Relaxed structures from a DFT study of aniline adsorbed on β-Si3N4(0001) with 6.0 NH2 and 6.0 NH per nm²

They can include metastable forms and reference structures, such as a clean host or a free molecule. Learned potentials proposed many of the starting structures, and made any amorphous part.

A slab (C6H52N70Si45), relaxed in r2SCAN+rVV10 with the first 60 atoms held:
173
Lattice="13.1581 0 0 -6.5791 11.3953 0 0 0 30" pbc="T T F"
H 10.907 0.976 5
H 6.859 1.361 5
H 1.971 1.461 5
H 4.328 4.775 5
H 0.28 5.159 5
H 8.55 5.26 5
H -2.251 8.573 5
H 6.859 8.957 5
H 1.971 9.058 5
H 4.546 1.866 5.36
H -0.657 2.727 5.36
H 9.268 3.005 5.359
H -2.033 5.664 5.36
H 5.922 6.525 5.36
H 2.689 6.803 5.359
H 4.546 9.463 5.36
H -0.657 10.323 5.36
H -3.89 10.602 5.359
N 8.772 0 6.197
Si 10.487 0.212 6.197
Si 7.731 1.379 6.197
Si 1.52 2.207 6.197
N -0.203 2.392 6.197
N 4.609 2.426 6.197
N 8.752 2.779 6.197
N 2.193 3.798 6.197
Si 3.908 4.011 6.197
Si 1.152 5.177 6.197
Si 8.099 6.006 6.197
N -1.97 6.225 6.197
N 6.376 6.191 6.197
N 2.173 6.577 6.197
N -4.386 7.597 6.197
Si -2.672 7.809 6.197
Si 7.731 8.975 6.197
Si 1.52 9.804 6.197
N -0.203 9.989 6.197
N 4.609 10.023 6.197
N -4.406 10.375 6.197
N 4.386 0 7.649
N 10.985 1.02 7.649
N 1.97 1.372 7.649
N 6.782 1.406 7.649
Si 5.059 1.591 7.649
Si -1.152 2.42 7.649
Si 9.251 3.586 7.649
N -2.193 3.799 7.649
N 4.406 4.818 7.649
N 0.203 5.205 7.649
N 8.549 5.171 7.649
Si -1.52 5.389 7.649
Si 5.427 6.218 7.649
Si 2.672 7.384 7.649
N 4.386 7.597 7.649
N -2.173 8.617 7.649
N 1.97 8.969 7.649
N 6.782 9.003 7.649
Si 5.059 9.188 7.649
Si -1.152 10.017 7.649
Si -3.908 11.183 7.649
N 8.771 0 9.132
Si 10.493 0.199 9.102
Si 7.738 1.39 9.101
Si 1.506 2.209 9.1
N -0.219 2.391 9.092
N 4.618 2.413 9.096
N 8.758 2.792 9.093
N 2.193 3.799 9.127
Si 3.914 3.999 9.103
Si 1.16 5.189 9.102
Si 8.084 6.006 9.102
N -1.961 6.213 9.094
N 6.359 6.191 9.096
N 2.181 6.592 9.096
N -4.386 7.597 9.132
Si -2.665 7.797 9.102
Si 7.738 8.987 9.103
Si 1.506 9.804 9.104
N -0.22 9.989 9.097
N 4.617 10.009 9.096
N -4.397 10.388 9.095
N 10.99 1.001 10.556
N 1.951 1.377 10.551
N 6.795 1.421 10.559
Si 5.073 1.589 10.559
Si -1.163 2.407 10.552
Si 9.252 3.604 10.55
N -2.19 3.799 10.638
N 4.413 4.798 10.558
N 0.218 5.22 10.556
N 8.529 5.173 10.556
Si -1.499 5.383 10.553
Si 5.415 6.205 10.558
Si 2.666 7.399 10.56
N -2.168 8.6 10.56
N 1.949 8.974 10.561
N 6.796 9.014 10.558
Si 5.076 9.182 10.558
Si -1.165 10.007 10.556
Si -3.914 11.201 10.556
N 4.385 0.001 10.652
N 4.385 7.596 10.65
N -0.162 2.42 11.932
N 4.565 2.448 11.946
N 8.772 2.724 11.932
N -2.019 6.243 11.934
N 6.42 6.217 11.94
N 2.172 6.524 11.942
N -0.159 10.021 11.941
N 4.563 10.047 11.939
N -4.404 10.316 11.933
Si 10.482 0.226 12.022
Si 7.738 1.368 12.009
Si 1.532 2.208 12.017
Si 3.896 4.024 12.023
Si 1.145 5.157 12.022
Si 8.114 6.003 12.021
Si -2.685 7.813 12.014
Si 7.723 8.957 12.023
Si 1.539 9.807 12.026
N 8.774 0.001 12.185
N 2.194 3.796 12.17
N 8.771 7.593 12.185
H 4.128 1.818 12.621
H 9.536 2.67 12.607
H -0.501 3.092 12.62
H -2.43 5.608 12.618
H 2.926 6.477 12.627
H 6.079 6.89 12.625
H 4.154 9.416 12.627
H -3.681 10.328 12.647
H -0.511 10.677 12.634
N 10.919 1.127 13.43
N 2.087 1.381 13.412
N 6.755 1.377 13.448
N 4.329 4.919 13.436
N 0.149 5.074 13.429
N 8.678 5.171 13.427
N 6.728 8.891 13.433
N 2.091 8.977 13.434
H 6.117 2.166 13.48
H 8.384 4.213 13.548
N -2.205 8.662 13.459
H -1.202 8.792 13.535
H 1.745 0.452 13.601
H 11.898 1.335 13.567
H 5.307 5.129 13.572
H -0.514 5.817 13.594
H 1.792 8.021 13.563
H 6.068 9.642 13.576
H 10.492 0.796 14.285
H 7.339 1.367 14.278
H 2.137 1.926 14.263
H 3.906 4.563 14.283
H 0.627 4.799 14.275
H 8.593 5.695 14.287
H -2.541 8.17 14.281
H 7.222 8.667 14.285
H 2.016 9.507 14.292
H 5.415 0.298 14.613
H -2.238 10.42 14.772
N -1.827 11.227 15.227
H 5.122 2.411 15.732
C 3.873 0.663 15.883
C 4.176 2.018 16.092
H -4.17 10.525 16.236
C 2.653 0.178 16.379
C 3.273 2.856 16.731
H 3.53 3.9 16.879
C 1.758 1.023 17.015
C 2.05 2.373 17.19
H 0.816 0.623 17.374
H 1.349 3.029 17.688

A slab (C6H52N70Si45), relaxed in r2SCAN+rVV10 with the first 60 atoms held:
173
Lattice="13.1581 0 0 -6.5791 11.3953 0 0 0 30" pbc="T T F"
H 10.907 0.976 5
H 6.859 1.361 5
H 1.971 1.461 5
H 4.328 4.775 5
H 0.28 5.159 5
H 8.55 5.26 5
H -2.251 8.573 5
H 6.859 8.957 5
H 1.971 9.058 5
H 4.546 1.866 5.36
H -0.657 2.727 5.36
H 9.268 3.005 5.359
H -2.033 5.664 5.36
H 5.922 6.525 5.36
H 2.689 6.803 5.359
H 4.546 9.463 5.36
H -0.657 10.323 5.36
H -3.89 10.602 5.359
N 8.772 0 6.197
Si 10.487 0.212 6.197
Si 7.731 1.379 6.197
Si 1.52 2.207 6.197
N -0.203 2.392 6.197
N 4.609 2.426 6.197
N 8.752 2.779 6.197
N 2.193 3.798 6.197
Si 3.908 4.011 6.197
Si 1.152 5.177 6.197
Si 8.099 6.006 6.197
N -1.97 6.225 6.197
N 6.376 6.191 6.197
N 2.173 6.577 6.197
N -4.386 7.597 6.197
Si -2.672 7.809 6.197
Si 7.731 8.975 6.197
Si 1.52 9.804 6.197
N -0.203 9.989 6.197
N 4.609 10.023 6.197
N -4.406 10.375 6.197
N 4.386 0 7.649
N 10.985 1.02 7.649
N 1.97 1.372 7.649
N 6.782 1.406 7.649
Si 5.059 1.591 7.649
Si -1.152 2.42 7.649
Si 9.251 3.586 7.649
N -2.193 3.799 7.649
N 4.406 4.818 7.649
N 0.203 5.205 7.649
N 8.549 5.171 7.649
Si -1.52 5.389 7.649
Si 5.427 6.218 7.649
Si 2.672 7.384 7.649
N 4.386 7.597 7.649
N -2.173 8.617 7.649
N 1.97 8.969 7.649
N 6.782 9.003 7.649
Si 5.059 9.188 7.649
Si -1.152 10.017 7.649
Si -3.908 11.183 7.649
N 8.772 0 9.132
Si 10.494 0.2 9.102
Si 7.738 1.39 9.1
Si 1.506 2.209 9.101
N -0.219 2.392 9.092
N 4.618 2.413 9.096
N 8.759 2.792 9.094
N 2.193 3.799 9.127
Si 3.914 3.999 9.103
Si 1.16 5.189 9.102
Si 8.084 6.006 9.102
N -1.96 6.213 9.095
N 6.36 6.191 9.095
N 2.181 6.592 9.096
N -4.385 7.597 9.132
Si -2.665 7.797 9.102
Si 7.738 8.987 9.103
Si 1.506 9.804 9.103
N -0.219 9.989 9.097
N 4.617 10.009 9.096
N -4.397 10.388 9.095
N 10.99 1.002 10.556
N 1.951 1.377 10.552
N 6.795 1.42 10.558
Si 5.073 1.589 10.559
Si -1.163 2.408 10.553
Si 9.251 3.605 10.551
N -2.19 3.8 10.64
N 4.413 4.799 10.558
N 0.218 5.22 10.556
N 8.53 5.174 10.556
Si -1.499 5.385 10.554
Si 5.415 6.206 10.558
Si 2.666 7.399 10.56
N 4.385 7.596 10.65
N -2.168 8.6 10.56
N 1.95 8.973 10.56
N 6.796 9.014 10.558
Si 5.076 9.182 10.558
Si -1.165 10.007 10.556
Si -3.914 11.201 10.556
N 4.385 0.001 10.652
N -0.161 2.419 11.933
N 4.566 2.449 11.946
N 8.77 2.724 11.933
N -2.017 6.246 11.936
N 6.421 6.217 11.94
N 2.172 6.524 11.942
N -0.158 10.021 11.941
N 4.565 10.047 11.939
N -4.405 10.317 11.933
Si 10.483 0.226 12.021
Si 7.739 1.366 12.007
Si 1.533 2.209 12.017
Si 3.897 4.025 12.022
Si 1.146 5.158 12.022
Si 8.115 6.004 12.021
Si -2.684 7.816 12.015
Si 7.723 8.957 12.022
Si 1.539 9.806 12.025
N 8.775 0 12.183
N 2.194 3.796 12.17
N 8.772 7.594 12.185
H 4.128 1.819 12.621
H 9.534 2.67 12.607
H -0.499 3.092 12.62
H -2.428 5.612 12.62
H 2.927 6.477 12.627
H 6.079 6.89 12.625
H 4.155 9.416 12.627
H -3.676 10.32 12.642
H -0.507 10.68 12.631
N 10.918 1.127 13.43
N 2.09 1.383 13.414
N 6.751 1.367 13.444
N 4.329 4.921 13.434
N 0.15 5.074 13.43
N 8.678 5.172 13.427
N 6.728 8.891 13.433
N 2.093 8.977 13.434
H 6.11 2.153 13.475
H 8.383 4.214 13.549
N -2.215 8.677 13.457
H -1.215 8.821 13.541
H 1.751 0.451 13.599
H 11.897 1.337 13.566
H 5.309 5.129 13.57
H -0.511 5.818 13.595
H 1.794 8.022 13.565
H 6.067 9.64 13.578
H 10.493 0.795 14.284
H 7.333 1.359 14.275
H 2.135 1.927 14.265
H 3.91 4.559 14.281
H 0.632 4.803 14.276
H 8.596 5.697 14.287
H -2.557 8.196 14.283
H 7.22 8.661 14.285
H 2.019 9.509 14.291
H 5.401 0.284 14.616
H -2.324 10.483 14.85
N -1.851 11.277 15.264
H 5.287 2.444 15.657
C 3.925 0.795 15.91
C 4.328 2.132 16.057
H -4.211 10.779 16.367
C 2.691 0.416 16.461
C 3.509 3.054 16.692
H 3.845 4.081 16.792
C 1.879 1.346 17.091
C 2.271 2.677 17.206
H 0.924 1.028 17.495
H 1.635 3.399 17.701

A slab (C6H52N70Si45), relaxed in r2SCAN+rVV10 with the first 60 atoms held:
173
Lattice="13.1581 0 0 -6.5791 11.3953 0 0 0 30" pbc="T T F"
H 10.907 0.976 5
H 6.859 1.361 5
H 1.971 1.461 5
H 4.328 4.775 5
H 0.28 5.159 5
H 8.55 5.26 5
H -2.251 8.573 5
H 6.859 8.957 5
H 1.971 9.058 5
H 4.546 1.866 5.36
H -0.657 2.727 5.36
H 9.268 3.005 5.359
H -2.033 5.664 5.36
H 5.922 6.525 5.36
H 2.689 6.803 5.359
H 4.546 9.463 5.36
H -0.657 10.323 5.36
H -3.89 10.602 5.359
N 8.772 0 6.197
Si 10.487 0.212 6.197
Si 7.731 1.379 6.197
Si 1.52 2.207 6.197
N -0.203 2.392 6.197
N 4.609 2.426 6.197
N 8.752 2.779 6.197
N 2.193 3.798 6.197
Si 3.908 4.011 6.197
Si 1.152 5.177 6.197
Si 8.099 6.006 6.197
N -1.97 6.225 6.197
N 6.376 6.191 6.197
N 2.173 6.577 6.197
N -4.386 7.597 6.197
Si -2.672 7.809 6.197
Si 7.731 8.975 6.197
Si 1.52 9.804 6.197
N -0.203 9.989 6.197
N 4.609 10.023 6.197
N -4.406 10.375 6.197
N 4.386 0 7.649
N 10.985 1.02 7.649
N 1.97 1.372 7.649
N 6.782 1.406 7.649
Si 5.059 1.591 7.649
Si -1.152 2.42 7.649
Si 9.251 3.586 7.649
N -2.193 3.799 7.649
N 4.406 4.818 7.649
N 0.203 5.205 7.649
N 8.549 5.171 7.649
Si -1.52 5.389 7.649
Si 5.427 6.218 7.649
Si 2.672 7.384 7.649
N 4.386 7.597 7.649
N -2.173 8.617 7.649
N 1.97 8.969 7.649
N 6.782 9.003 7.649
Si 5.059 9.188 7.649
Si -1.152 10.017 7.649
Si -3.908 11.183 7.649
N 8.772 0 9.129
Si 10.492 0.2 9.1
Si 7.738 1.39 9.101
Si 1.506 2.208 9.102
N -0.218 2.393 9.095
N 4.616 2.413 9.095
N 8.76 2.792 9.095
N 2.193 3.799 9.132
Si 3.914 3.998 9.102
Si 1.159 5.189 9.102
Si 8.085 6.006 9.102
N -1.963 6.211 9.095
N 6.36 6.189 9.095
N 2.18 6.59 9.095
N -4.387 7.596 9.132
Si -2.666 7.797 9.102
Si 7.737 8.987 9.102
Si 1.506 9.804 9.104
N -0.219 9.988 9.095
N 4.617 10.01 9.095
N -4.399 10.389 9.095
N 10.989 1.005 10.552
N 1.952 1.376 10.557
N 6.795 1.422 10.554
Si 5.076 1.587 10.557
Si -1.163 2.409 10.555
Si 9.245 3.6 10.557
N 4.411 4.801 10.557
N 0.215 5.217 10.557
N 8.53 5.173 10.558
Si -1.505 5.385 10.557
Si 5.415 6.207 10.557
Si 2.666 7.401 10.557
N 4.385 7.596 10.649
N -2.17 8.599 10.557
N 1.952 8.973 10.558
N 6.794 9.017 10.557
Si 5.074 9.183 10.556
Si -1.162 10.003 10.556
Si -3.911 11.198 10.557
N 4.387 -0.001 10.651
N 10.964 3.798 10.651
N -0.158 2.42 11.938
N 4.56 2.453 11.938
N 8.751 2.72 11.94
N 6.421 6.221 11.939
N -2.019 6.251 11.939
N 2.17 6.525 11.939
N -0.158 10.006 11.939
N 4.56 10.048 11.937
N -4.405 10.322 11.94
Si 10.473 0.226 12.01
Si 7.72 1.357 12.019
Si 1.537 2.21 12.019
Si 3.896 4.027 12.02
Si 1.143 5.162 12.02
Si 8.116 6.01 12.018
Si -2.681 7.824 12.021
Si 7.722 8.96 12.021
Si 1.538 9.801 12.026
N 2.191 3.799 12.184
N -4.386 7.598 12.187
N 2.192 11.393 12.176
H 4.137 1.82 12.615
H 9.512 2.664 12.617
H -0.498 3.096 12.621
H -2.428 5.618 12.625
H 2.923 6.488 12.626
H 6.083 6.902 12.618
H 4.132 9.417 12.616
H -3.647 10.275 12.621
H -0.503 10.681 12.619
N 10.927 1.117 13.428
N 6.721 1.278 13.416
N 2.097 1.377 13.428
N 4.336 4.928 13.427
N 0.14 5.091 13.429
N 8.669 5.161 13.424
N -2.241 8.723 13.431
N 6.72 8.889 13.428
N 2.104 8.986 13.438
H 11.921 1.287 13.519
H 8.348 4.205 13.503
H 1.787 0.425 13.557
H 6.015 1.975 13.59
H 5.314 5.142 13.56
H -0.518 5.846 13.563
H 1.794 8.039 13.598
H -1.26 8.921 13.57
H 6.041 9.625 13.557
H 10.567 0.659 14.258
H 7.115 0.871 14.25
H 2.024 1.911 14.283
H 3.901 4.615 14.284
H 0.644 4.889 14.282
H 8.556 5.668 14.291
H -2.675 8.395 14.283
H 7.213 8.681 14.285
H 2.088 9.531 14.291
H 9.791 2.651 15.358
H 8.139 2.796 15.464
N 8.972 2.445 15.914
C 8.875 1.127 16.331
H 11.002 0.812 16.417
H 6.726 1.132 16.457
C 10.026 0.358 16.556
C 7.627 0.54 16.582
C 3.346 10.432 16.965
C 0.958 10.613 16.994
H 4.25 9.856 17.121
C 2.102 9.845 17.178
H -0.02 10.181 17.172
H 2.028 8.812 17.495

A slab (C6H52N70Si45), relaxed in r2SCAN+rVV10 with the first 60 atoms held:
173
Lattice="13.1581 0 0 -6.5791 11.3953 0 0 0 30" pbc="T T F"
H 10.907 0.976 5
H 6.859 1.361 5
H 1.971 1.461 5
H 4.328 4.775 5
H 0.28 5.159 5
H 8.55 5.26 5
H -2.251 8.573 5
H 6.859 8.957 5
H 1.971 9.058 5
H 4.546 1.866 5.36
H -0.657 2.727 5.36
H 9.268 3.005 5.359
H -2.033 5.664 5.36
H 5.922 6.525 5.36
H 2.689 6.803 5.359
H 4.546 9.463 5.36
H -0.657 10.323 5.36
H -3.89 10.602 5.359
N 8.772 0 6.197
Si 10.487 0.212 6.197
Si 7.731 1.379 6.197
Si 1.52 2.207 6.197
N -0.203 2.392 6.197
N 4.609 2.426 6.197
N 8.752 2.779 6.197
N 2.193 3.798 6.197
Si 3.908 4.011 6.197
Si 1.152 5.177 6.197
Si 8.099 6.006 6.197
N -1.97 6.225 6.197
N 6.376 6.191 6.197
N 2.173 6.577 6.197
N -4.386 7.597 6.197
Si -2.672 7.809 6.197
Si 7.731 8.975 6.197
Si 1.52 9.804 6.197
N -0.203 9.989 6.197
N 4.609 10.023 6.197
N -4.406 10.375 6.197
N 4.386 0 7.649
N 10.985 1.02 7.649
N 1.97 1.372 7.649
N 6.782 1.406 7.649
Si 5.059 1.591 7.649
Si -1.152 2.42 7.649
Si 9.251 3.586 7.649
N -2.193 3.799 7.649
N 4.406 4.818 7.649
N 0.203 5.205 7.649
N 8.549 5.171 7.649
Si -1.52 5.389 7.649
Si 5.427 6.218 7.649
Si 2.672 7.384 7.649
N 4.386 7.597 7.649
N -2.173 8.617 7.649
N 1.97 8.969 7.649
N 6.782 9.003 7.649
Si 5.059 9.188 7.649
Si -1.152 10.017 7.649
Si -3.908 11.183 7.649
N 8.771 0 9.131
Si 10.491 0.203 9.102
Si 7.737 1.39 9.103
Si 1.506 2.208 9.102
N -0.219 2.392 9.096
N 4.619 2.413 9.097
N 8.76 2.792 9.096
N 2.193 3.799 9.13
Si 3.914 3.998 9.102
Si 1.159 5.19 9.103
Si 8.085 6.005 9.102
N -1.961 6.21 9.095
N 6.359 6.189 9.096
N 2.182 6.592 9.097
N -4.385 7.595 9.124
Si -2.665 7.795 9.099
Si 7.741 8.984 9.099
Si 1.506 9.804 9.103
N -0.218 9.989 9.094
N 4.615 10.011 9.095
N -4.4 10.389 9.094
N -2.174 8.602 10.547
Si 5.08 9.181 10.547
N 4.385 -0.001 10.65
N 10.987 1.005 10.556
N 1.953 1.377 10.557
N 6.796 1.416 10.56
Si 5.075 1.585 10.559
Si -1.163 2.41 10.558
Si 9.246 3.603 10.558
N 4.409 4.8 10.558
N 0.217 5.22 10.558
N 8.529 5.174 10.556
Si -1.504 5.388 10.559
Si 5.417 6.203 10.558
Si 2.667 7.403 10.559
N 1.955 8.977 10.561
N 6.796 9.006 10.551
Si -1.166 10.003 10.553
Si -3.914 11.198 10.556
N -2.192 3.8 10.651
N 4.388 7.596 10.656
N -0.159 2.416 11.942
N 4.568 2.45 11.944
N 8.751 2.726 11.939
N 6.421 6.207 11.942
N -2.011 6.26 11.938
N 2.183 6.521 11.945
N -0.156 10.012 11.929
N 4.589 10.065 11.926
N -4.413 10.326 11.938
Si 10.482 0.233 12.023
Si 7.726 1.361 12.022
Si 1.537 2.207 12.021
Si 3.898 4.021 12.02
Si 1.142 5.161 12.023
Si 8.119 6.003 12.023
Si -2.687 7.829 12.012
Si 7.725 8.958 12.013
Si 1.534 9.815 12.027
N 8.782 0.001 12.182
N 2.192 3.798 12.183
N 8.766 7.594 12.168
H 4.149 1.818 12.625
H 9.5 2.7 12.629
H -0.499 3.093 12.623
H -2.409 5.63 12.633
H 2.96 6.431 12.601
H 6.071 6.866 12.633
H -3.649 10.261 12.613
H -0.516 10.646 12.64
H 4.403 9.431 12.692
N 10.92 1.111 13.44
N 2.105 1.379 13.428
N 4.333 4.928 13.428
N 0.146 5.091 13.434
N 8.688 5.189 13.432
N -2.272 8.756 13.398
N 6.736 8.905 13.442
N 6.741 1.299 13.45
H 1.808 7.988 13.461
N 1.893 8.997 13.511
H 1.815 0.421 13.559
H 11.892 1.335 13.596
H 6.087 2.061 13.566
H 8.376 4.248 13.618
H 5.315 5.115 13.572
H -0.502 5.849 13.6
H -1.292 8.936 13.554
H 6.22 9.747 13.656
H 2.74 9.246 14.003
H 10.444 0.848 14.291
H 7.294 1.171 14.289
H 2.038 1.909 14.286
H 3.893 4.605 14.279
H 0.646 4.853 14.279
H 8.754 5.745 14.273
H -2.704 8.447 14.26
H 7.258 8.604 14.256
H 0.609 9.677 14.977
H -0.549 10.834 15.369
H 0.458 7.404 15.727
N -0.079 9.991 15.665
C -0.519 7.657 16.125
C -0.914 9.003 16.149
H -1.057 5.625 16.515
C -1.377 6.66 16.563
C -2.179 9.312 16.669
H -2.498 10.349 16.697
C -2.643 6.971 17.053
C -3.028 8.308 17.11
H -3.307 6.189 17.399
H -4.003 8.575 17.503
